Relaxed structures: R-3m CuCrO2(01-12) on F-43m GaAs(110)

2 cells of CuCrO2(01-12) on 3 of GaAs(110), with [2-1-10] along [001]; the film is strained by +0.1% and −3.7% in the plane and +1.7% along its normal. The learned potential PET-MAD placed the film on the substrate, for up to three pairs of terminations. DFT then relaxed up to 6 Å on each side of the interface, with the rest of the substrate held and the rest of the film rigid, and the same atoms of each slab alone.

The strained slab of R-3m CuCrO2(01-12) alone (32 Cr, 32 Cu and 64 O atoms), relaxed in r2SCAN+rVV10:
128
Lattice="0 5.6497 0 -11.9848 0 0 0 0 32" pbc="T T F"
O -7.059 2.757 6.804
O -1.067 2.758 6.804
O -7.059 5.582 6.804
O -1.067 5.583 6.804
Cr -8.184 1.343 7.375
Cr -2.192 1.344 7.374
Cu -11.327 2.761 7.39
Cu -5.334 2.76 7.39
Cr -8.184 4.168 7.375
Cr -2.192 4.169 7.374
Cu -11.327 5.586 7.39
Cu -5.335 5.585 7.39
O -9.532 2.756 7.816
O -3.539 2.755 7.816
O -9.532 5.58 7.816
O -3.539 5.579 7.816
O -7.844 1.369 9.264
O -1.852 1.369 9.264
O -7.844 4.194 9.264
O -1.852 4.194 9.264
Cu -6.083 1.368 9.775
Cu -0.091 1.367 9.775
Cr -9.105 2.78 9.771
Cr -3.113 2.78 9.771
Cu -6.083 4.192 9.776
Cu -0.091 4.193 9.775
Cr -9.105 5.604 9.771
Cr -3.113 5.605 9.771
O -10.338 1.365 10.343
O -4.346 1.366 10.343
O -10.338 4.19 10.343
O -4.345 4.19 10.343
O -8.59 2.787 11.696
O -2.598 2.787 11.696
O -8.59 5.612 11.696
O -2.598 5.612 11.696
Cr -9.839 1.37 12.26
Cr -3.847 1.37 12.26
Cu -6.842 2.783 12.258
Cu -0.85 2.783 12.258
Cr -9.839 4.195 12.26
Cr -3.847 4.195 12.26
Cu -6.842 5.608 12.258
Cu -0.85 5.608 12.258
O -11.066 0.004 12.797
O -5.073 0.004 12.797
O -11.066 2.829 12.797
O -5.073 2.829 12.797
O -9.353 1.359 14.217
O -3.361 1.359 14.217
O -9.353 4.183 14.217
O -3.361 4.183 14.217
Cu -7.583 1.407 14.751
Cu -1.59 1.407 14.751
Cr -10.58 2.819 14.753
Cr -4.587 2.819 14.753
Cu -7.583 4.232 14.751
Cu -1.59 4.232 14.751
Cr -10.58 5.644 14.753
Cr -4.587 5.644 14.753
O -11.806 1.453 15.29
O -5.814 1.453 15.29
O -11.806 4.278 15.29
O -5.814 4.278 15.29
O -10.094 2.808 16.711
O -4.101 2.808 16.711
O -10.094 5.633 16.711
O -4.101 5.633 16.711
Cu -8.323 0.031 17.244
Cu -2.331 0.031 17.244
Cr -11.32 1.444 17.247
Cr -5.328 1.444 17.247
Cu -8.323 2.856 17.244
Cu -2.331 2.856 17.244
Cr -11.32 4.268 17.247
Cr -5.328 4.268 17.247
O -6.554 0.077 17.784
O -0.562 0.077 17.784
O -6.554 2.902 17.784
O -0.562 2.902 17.784
O -10.834 1.432 19.204
O -4.842 1.432 19.204
O -10.834 4.257 19.204
O -4.842 4.257 19.204
Cr -6.068 0.068 19.74
Cr -0.076 0.068 19.74
Cu -9.064 1.48 19.738
Cu -3.071 1.48 19.738
Cr -6.068 2.893 19.74
Cr -0.076 2.893 19.74
Cu -9.064 4.305 19.738
Cu -3.071 4.305 19.738
O -7.295 1.527 20.277
O -1.302 1.527 20.277
O -7.295 4.351 20.277
O -1.302 4.351 20.277
O -11.572 0.09 21.693
O -5.581 0.089 21.693
O -11.573 2.914 21.693
O -5.58 2.915 21.693
Cu -9.803 0.094 22.188
Cu -3.811 0.095 22.19
Cr -6.786 1.503 22.242
Cr -0.793 1.503 22.242
Cu -9.804 2.92 22.19
Cu -3.81 2.919 22.188
Cr -6.786 4.327 22.242
Cr -0.793 4.328 22.242
O -8.032 0.093 22.701
O -2.04 0.093 22.703
O -8.033 2.918 22.703
O -2.04 2.917 22.701
O -6.389 1.505 24.26
O -0.397 1.505 24.26
O -6.39 4.33 24.26
O -0.397 4.33 24.26
Cr -7.747 0.092 24.634
Cr -1.754 0.091 24.635
Cr -7.746 2.916 24.635
Cr -1.755 2.917 24.634
Cu -10.557 1.509 24.665
Cu -4.564 1.505 24.665
Cu -10.557 4.33 24.665
Cu -4.565 4.333 24.665
O -2.801 1.504 25.249
O -8.793 4.329 25.249
O -8.794 1.504 25.25
O -2.801 4.329 25.25
